Relaxed point defects in Ag2CdSiSe3S (Cm)

Each is one defect in a periodic cell, named by the atoms that it adds and removes. Nearby atoms may have rearranged, and its site needn't be the most stable one. Unless it was free, the lattice is the bulk crystal's, which may come from another functional.

Ni in place of one Si atom (Ag12Cd6NiS6Se18Si5, charge -2, atomic moments summing to 1.8 μB), relaxed in r2SCAN+rVV10:
48
Lattice="3.9692 8.1486 -5.9284 4.0808 8.1486 5.9443 8.05 -8.1486 0.016" pbc="T T T"
S 11.829 -0.016 -4.318
S 7.827 4.02 -4.245
Si 10.09 -0.007 -3.086
Cd 6.054 8.14 -3.08
Si 6.089 4.069 -3.018
Cd 10.111 4.15 -2.923
Se 10.031 -1.817 -1.693
Se 1.982 1.821 -1.683
Se 10.039 1.792 -1.69
Se 9.986 6.38 -1.679
Se 9.986 9.889 -1.672
Se 5.992 -2.269 -1.613
Se 5.973 2.264 -1.618
Se 6.002 5.874 -1.624
Se 14.034 5.89 -1.614
Se 5.977 10.419 -1.644
Ag 8 -6.235 0.035
Ag 8.005 -1.868 0.024
Ag 8.004 1.918 0.013
Ag 11.979 2.222 0.035
Ag 11.861 5.923 -0.021
Ag 3.934 5.956 0.006
Ag 8.062 6.256 0.027
Ag 8.027 10.026 -0.009
Ag 11.868 10.391 -0.044
Ag 7.995 14.389 -0.012
Ag 3.917 -2.189 0.095
Ag 3.908 2.155 0.089
Se 4.224 -0.011 1.442
Se 4.42 8.163 1.424
Se 12.388 8.151 1.425
Se 8.368 -4.067 1.484
Se 8.352 4.09 1.522
Se 8.386 12.219 1.471
S 8.126 0.024 1.557
S 3.847 4.107 1.665
S 11.885 4.089 1.682
S 7.913 8.159 1.652
Ni 6.237 -0.011 2.671
Cd 10.224 0 2.857
Si 2.108 4.084 2.899
Si 10.15 4.068 2.934
Si 6.178 8.149 2.884
Cd 10.189 8.144 2.923
Cd 6.135 12.216 2.867
Cd 6.116 3.976 3.023
Se 10.088 2.259 4.323
Se 6.078 6.338 4.258

Ni in place of one Si atom (Ag12Cd6NiS6Se18Si5, atomic moments summing to 1.7 μB), loosely relaxed in r2SCAN+rVV10:
48
Lattice="3.9692 8.1486 -5.9284 4.0808 8.1486 5.9443 8.05 -8.1486 0.016" pbc="T T T"
S 11.859 0.017 -4.317
S 7.834 4.089 -4.274
Si 10.121 0.01 -3.078
Cd 6.115 8.145 -3.114
Si 6.097 4.08 -3.028
Cd 10.114 4.149 -2.976
Se 10.072 -1.798 -1.677
Se 1.944 1.802 -1.681
Se 10.063 1.822 -1.685
Se 6.015 5.901 -1.652
Se 6.014 10.402 -1.667
Se 6.011 -2.274 -1.637
Se 6.005 2.273 -1.626
Se 14.025 5.883 -1.624
Se 9.973 6.367 -1.603
Se 10.005 9.928 -1.606
Ag 7.956 -6.2 0.045
Ag 3.913 -2.159 0.025
Ag 8.045 -1.82 0.004
Ag 8.048 1.806 0.001
Ag 3.898 2.141 0.024
Ag 12.022 2.171 0.026
Ag 3.98 5.913 0.027
Ag 11.911 5.94 0.02
Ag 8.011 10.091 0.04
Ag 11.941 10.374 0.028
Ag 7.973 14.438 -0.011
Ag 7.994 6.189 0.074
Se 4.348 -0.007 1.413
Se 4.349 8.131 1.432
Se 12.399 8.153 1.447
Se 8.368 -4.019 1.462
Se 8.363 4.014 1.469
Se 8.386 12.261 1.465
S 7.926 0 1.627
S 3.857 4.043 1.646
S 7.874 8.153 1.631
S 11.896 4.065 1.655
Ni 6.159 -0.003 2.87
Cd 10.136 -0.007 2.86
Si 2.115 4.078 2.891
Si 10.162 4.062 2.911
Si 6.136 8.139 2.867
Cd 10.162 8.151 2.915
Cd 6.132 12.216 2.881
Cd 6.135 4.002 2.953
Se 6.051 6.323 4.25
Se 10.065 2.253 4.297

Ni in place of one Si atom (Ag12Cd6NiS6Se18Si5, charge +2, atomic moments summing to 1.7 μB), relaxed in r2SCAN+rVV10:
48
Lattice="3.9692 8.1486 -5.9284 4.0808 8.1486 5.9443 8.05 -8.1486 0.016" pbc="T T T"
S 11.848 0.025 -4.337
S 7.835 4.09 -4.287
Si 10.1 -0.01 -3.115
Cd 6.067 8.155 -3.085
Si 6.106 4.061 -3.028
Cd 10.104 4.105 -3.002
Se 10.093 -1.814 -1.701
Se 1.955 1.804 -1.681
Se 10.042 1.792 -1.692
Se 6.014 -2.282 -1.582
Se 6.048 2.282 -1.579
Se 6.04 5.892 -1.636
Se 14.008 5.859 -1.583
Se 9.952 6.355 -1.645
Se 10.042 9.937 -1.641
Se 6.02 10.408 -1.624
Ag 7.967 -6.193 0.014
Ag 8.109 -1.82 -0.008
Ag 8.098 1.775 0.049
Ag 3.91 2.169 0.008
Ag 11.974 2.176 0.015
Ag 3.98 5.932 0.003
Ag 11.857 5.91 -0.013
Ag 8.07 10.123 -0.004
Ag 11.943 10.354 0.026
Ag 7.988 14.434 -0.024
Ag 3.892 -2.125 0.054
Ag 8.017 6.193 0.057
Se 4.305 0.026 1.431
Se 4.342 8.137 1.434
Se 12.351 8.122 1.446
Se 8.363 -4.023 1.47
Se 8.357 4.016 1.473
Se 8.392 12.26 1.477
S 3.851 4.059 1.649
S 7.9 8.175 1.615
S 7.948 -0.038 1.653
S 11.885 4.065 1.661
Si 6.148 8.156 2.838
Ni 6.142 -0.001 2.853
Cd 10.161 -0.023 2.903
Cd 6.118 4.049 2.931
Si 2.11 4.072 2.893
Si 10.152 4.085 2.917
Cd 6.121 12.2 2.862
Cd 10.136 8.146 2.964
Se 10.048 2.265 4.315
Se 6.068 6.354 4.257

Ni in place of one Si atom (Ag12Cd6NiS6Se18Si5, charge +4), relaxed in r2SCAN+rVV10:
48
Lattice="3.9692 8.1486 -5.9284 4.0808 8.1486 5.9443 8.05 -8.1486 0.016" pbc="T T T"
S 11.872 0.029 -4.327
S 7.848 4.108 -4.31
Si 10.108 -0.001 -3.128
Cd 10.122 4.085 -3.065
Cd 6.082 0.006 -2.959
Si 6.131 4.057 -3.032
Cd 6.082 8.141 -3.047
Se 10.089 -1.814 -1.711
Se 1.969 1.804 -1.673
Se 10.043 1.806 -1.698
Se 9.971 6.364 -1.694
Se 6.044 -2.278 -1.556
Se 6.062 2.29 -1.556
Se 13.975 5.85 -1.591
Se 6.053 5.877 -1.62
Se 9.995 9.964 -1.647
Se 6.001 10.414 -1.632
Ag 7.946 -6.218 -0.004
Ag 8.16 -1.775 0.011
Ag 11.953 2.141 0.025
Ag 3.892 2.16 0.005
Ag 3.944 5.918 0
Ag 11.836 5.916 -0.004
Ag 8.036 6.192 0.039
Ag 7.989 10.121 0.008
Ag 11.943 10.356 0.011
Ag 7.937 14.472 -0.047
Ag 3.905 -2.066 0.056
Ag 8.13 1.768 0.063
Se 8.382 -4.019 1.428
Se 4.346 8.116 1.447
Se 12.354 8.134 1.438
Se 4.378 0.064 1.487
Se 8.38 4.02 1.463
Se 8.43 12.276 1.453
S 7.925 8.166 1.617
S 7.871 -0.03 1.694
S 3.88 4.05 1.655
S 11.907 4.062 1.661
Si 6.169 8.15 2.839
Cd 6.165 12.191 2.834
Ni 6.145 0.034 2.921
Cd 10.162 -0.025 2.93
Si 2.117 4.073 2.871
Cd 6.151 4.1 2.924
Si 10.177 4.096 2.918
Se 10.037 2.273 4.312
Se 6.076 6.366 4.293

Ni in place of one Si atom (Ag12Cd6NiS6Se18Si5, charge -4), loosely relaxed in r2SCAN+rVV10:
48
Lattice="3.9692 8.1486 -5.9284 4.0808 8.1486 5.9443 8.05 -8.1486 0.016" pbc="T T T"
S 11.846 -0.074 -4.309
S 7.894 4.188 -4.196
Cd 6.219 8.112 -3.291
Si 10.093 -0.056 -3.093
Si 6.133 4.155 -3.016
Cd 10.171 4.295 -2.723
Se 10.07 1.791 -1.764
Se 10.065 6.66 -1.783
Se 1.895 1.806 -1.711
Se 5.952 2.298 -1.682
Se 6 10.364 -1.732
Se 5.948 -2.317 -1.648
Se 10.023 -1.846 -1.645
Se 6.148 5.947 -1.6
Se 13.943 5.872 -1.635
Se 10.034 10.022 -1.356
Ag 8.025 1.863 -0.127
Ag 4.032 5.945 -0.072
Ag 7.969 14.422 -0.14
Ag 7.935 -1.857 0.004
Ag 3.827 2.166 -0.007
Ag 12.014 2.164 -0.028
Ag 11.639 5.782 -0.005
Ag 7.935 -6.263 0.07
Ag 3.865 -1.986 0.102
Ag 8.365 6.201 0.074
Ag 7.901 10.122 0.076
Ag 12.025 10.432 0.186
Se 4.481 0.135 1.405
Se 4.337 8.133 1.436
Se 12.385 8.065 1.411
Se 8.342 -4.073 1.475
S 7.906 0.055 1.49
Se 8.322 4.007 1.506
Se 8.395 12.337 1.501
S 3.841 4.109 1.639
S 7.868 8.167 1.63
S 11.882 4 1.696
Cd 10.013 -0.055 2.723
Ni 6.28 0.434 2.815
Si 10.118 3.999 2.923
Si 2.094 4.076 2.867
Si 6.13 8.123 2.86
Cd 10.164 8.125 2.899
Cd 6.147 12.218 2.89
Cd 6.079 3.844 2.997
Se 6.083 6.286 4.192
Se 10.048 2.18 4.298

Ni in place of one Si atom (Ag12Cd6NiS6Se18Si5, charge -3, atomic moments summing to 1 μB), loosely relaxed in r2SCAN+rVV10:
48
Lattice="3.9692 8.1486 -5.9284 4.0808 8.1486 5.9443 8.05 -8.1486 0.016" pbc="T T T"
S 11.836 -0.015 -4.311
S 7.863 4.116 -4.231
Cd 6.176 8.151 -3.243
Si 10.097 -0.007 -3.084
Si 6.107 4.129 -3.03
Cd 10.135 4.217 -2.851
Se 10.054 -1.818 -1.682
Se 1.938 1.81 -1.68
Se 10.074 1.806 -1.71
Se 5.956 2.307 -1.658
Se 6.034 5.944 -1.652
Se 14.001 5.9 -1.65
Se 6.021 10.391 -1.688
Se 5.995 -2.305 -1.632
Se 10.025 9.845 -1.593
Se 10.033 6.373 -1.526
Ag 8.011 1.921 -0.075
Ag 7.946 -6.241 0.03
Ag 8.021 -1.878 0.004
Ag 3.879 2.155 0.047
Ag 12.035 2.179 -0.008
Ag 3.986 5.941 0.001
Ag 8.04 10.069 0.022
Ag 11.872 10.45 0.043
Ag 7.957 14.422 -0.049
Ag 3.895 -2.101 0.061
Ag 11.921 5.878 0.089
Ag 8.054 6.221 0.093
Se 4.397 0.044 1.39
Se 4.373 8.148 1.441
Se 12.378 8.159 1.444
Se 8.354 -4.074 1.486
S 7.964 0.054 1.478
Se 8.32 4.034 1.537
Se 8.388 12.275 1.467
S 11.892 4.002 1.707
S 3.85 4.091 1.659
S 7.885 8.173 1.663
Cd 10.061 -0.012 2.737
Ni 6.268 -0.075 2.815
Si 10.131 4.022 2.929
Si 2.106 4.079 2.889
Si 6.144 8.14 2.883
Cd 10.165 8.141 2.942
Cd 6.148 12.209 2.887
Cd 6.095 3.895 3.069
Se 6.051 6.313 4.236
Se 10.045 2.209 4.306

Ni in place of one Si atom (Ag12Cd6NiS6Se18Si5, charge -1, atomic moments summing to 2.5 μB), relaxed in r2SCAN+rVV10:
48
Lattice="3.9692 8.1486 -5.9284 4.0808 8.1486 5.9443 8.05 -8.1486 0.016" pbc="T T T"
S 11.854 -0.003 -4.301
S 7.834 4.066 -4.259
Si 10.112 -0.007 -3.074
Cd 6.129 8.145 -3.118
Si 6.098 4.082 -3.024
Cd 10.119 4.113 -2.968
Se 10.046 -1.815 -1.679
Se 1.966 1.816 -1.683
Se 10.05 1.793 -1.675
Se 6 10.403 -1.669
Se 6.001 -2.279 -1.632
Se 5.991 2.275 -1.629
Se 6.017 5.901 -1.646
Se 14.033 5.889 -1.632
Se 9.999 6.318 -1.622
Se 9.999 9.97 -1.621
Ag 7.977 -6.237 0.032
Ag 3.917 -2.176 0.047
Ag 8.023 -1.848 0.012
Ag 8.022 1.852 0.005
Ag 3.905 2.155 0.046
Ag 12.01 2.193 0.022
Ag 3.961 5.947 0.005
Ag 11.925 5.93 0.019
Ag 7.994 10.076 0.025
Ag 11.935 10.384 0.001
Ag 7.978 14.424 -0.017
Ag 8.015 6.218 0.052
Se 4.343 -0.005 1.409
Se 4.361 8.15 1.441
Se 12.397 8.154 1.447
Se 8.373 -4.056 1.465
Se 8.362 4.043 1.49
Se 8.392 12.257 1.47
S 7.931 0.003 1.601
S 3.849 4.082 1.645
S 7.888 8.16 1.64
S 11.894 4.062 1.672
Cd 10.117 -0.008 2.832
Ni 6.167 -0.005 2.88
Si 2.112 4.079 2.889
Si 10.156 4.058 2.92
Cd 10.171 8.147 2.924
Si 6.148 8.153 2.872
Cd 6.138 12.216 2.869
Cd 6.122 4.026 2.961
Se 10.079 2.244 4.3
Se 6.065 6.346 4.258

Ni in place of one Si atom (Ag12Cd6NiS6Se18Si5, charge +1, atomic moments summing to 2.4 μB), loosely relaxed in r2SCAN+rVV10:
48
Lattice="3.9692 8.1486 -5.9284 4.0808 8.1486 5.9443 8.05 -8.1486 0.016" pbc="T T T"
S 11.862 0.019 -4.32
S 7.84 4.098 -4.274
Si 10.121 0.008 -3.091
Cd 6.114 8.146 -3.115
Si 6.104 4.072 -3.028
Cd 10.116 4.143 -2.984
Se 10.084 -1.799 -1.682
Se 1.94 1.797 -1.677
Se 10.068 1.819 -1.688
Se 6.028 10.4 -1.657
Se 6.011 -2.276 -1.619
Se 6.013 2.276 -1.607
Se 6.032 5.899 -1.644
Se 14.008 5.879 -1.617
Se 9.99 6.377 -1.601
Se 10.011 9.92 -1.607
Ag 7.951 -6.204 0.03
Ag 3.9 -2.151 0.022
Ag 8.063 -1.822 -0.005
Ag 8.066 1.796 0.002
Ag 3.893 2.152 0.016
Ag 12.019 2.163 0.017
Ag 3.982 5.92 0.017
Ag 11.916 5.927 0.028
Ag 8.018 10.104 0.037
Ag 11.936 10.383 0.027
Ag 7.963 14.443 -0.022
Ag 8.005 6.184 0.065
Se 4.343 0.002 1.411
Se 4.343 8.13 1.436
Se 12.386 8.155 1.449
Se 8.367 -4.024 1.46
Se 8.356 4.008 1.469
Se 8.39 12.27 1.474
S 7.918 -0.011 1.627
S 3.857 4.047 1.646
S 7.884 8.154 1.629
S 11.891 4.05 1.666
Ni 6.152 -0.003 2.87
Cd 10.128 -0.007 2.862
Cd 6.128 4.014 2.949
Si 2.113 4.076 2.884
Si 10.151 4.069 2.913
Si 6.136 8.14 2.858
Cd 10.157 8.151 2.933
Cd 6.133 12.211 2.882
Se 10.049 2.254 4.307
Se 6.044 6.328 4.253

Ni in place of one Si atom (Ag12Cd6NiS6Se18Si5, charge +3, atomic moments summing to 2.4 μB), relaxed in r2SCAN+rVV10:
48
Lattice="3.9692 8.1486 -5.9284 4.0808 8.1486 5.9443 8.05 -8.1486 0.016" pbc="T T T"
S 11.866 0.037 -4.346
S 7.858 4.13 -4.268
Si 10.12 0.003 -3.124
Cd 6.082 8.149 -3.095
Si 6.109 4.069 -3.024
Cd 10.134 4.176 -2.988
Se 10.111 -1.796 -1.693
Se 1.947 1.775 -1.655
Se 10.061 1.827 -1.724
Se 6.02 -2.286 -1.602
Se 6.063 2.283 -1.582
Se 6.038 5.897 -1.631
Se 14.001 5.852 -1.579
Se 9.943 6.399 -1.583
Se 10.035 9.894 -1.581
Se 6.025 10.407 -1.642
Ag 7.945 -6.176 0.02
Ag 3.88 -2.151 0.015
Ag 8.12 -1.753 -0.014
Ag 8.15 1.725 0.038
Ag 3.905 2.204 -0.005
Ag 11.978 2.172 -0.007
Ag 3.99 5.932 0.033
Ag 11.864 5.881 0.012
Ag 8.036 10.113 0.02
Ag 7.972 14.437 -0.018
Ag 7.979 6.165 0.101
Ag 11.927 10.385 0.083
Se 8.371 -3.979 1.444
Se 4.322 0.021 1.393
Se 4.32 8.143 1.439
Se 12.366 8.125 1.437
Se 8.352 3.97 1.471
Se 8.393 12.259 1.481
S 7.885 8.155 1.629
S 7.903 -0.028 1.683
S 3.877 4.044 1.658
S 11.904 4.035 1.678
Si 6.129 8.138 2.843
Ni 6.109 -0.002 2.857
Cd 10.151 -0.019 2.929
Si 2.114 4.076 2.881
Si 10.16 4.062 2.917
Cd 6.142 12.189 2.895
Cd 6.14 3.997 2.97
Cd 10.147 8.152 2.951
Se 10.024 2.264 4.336
Se 6.038 6.33 4.256
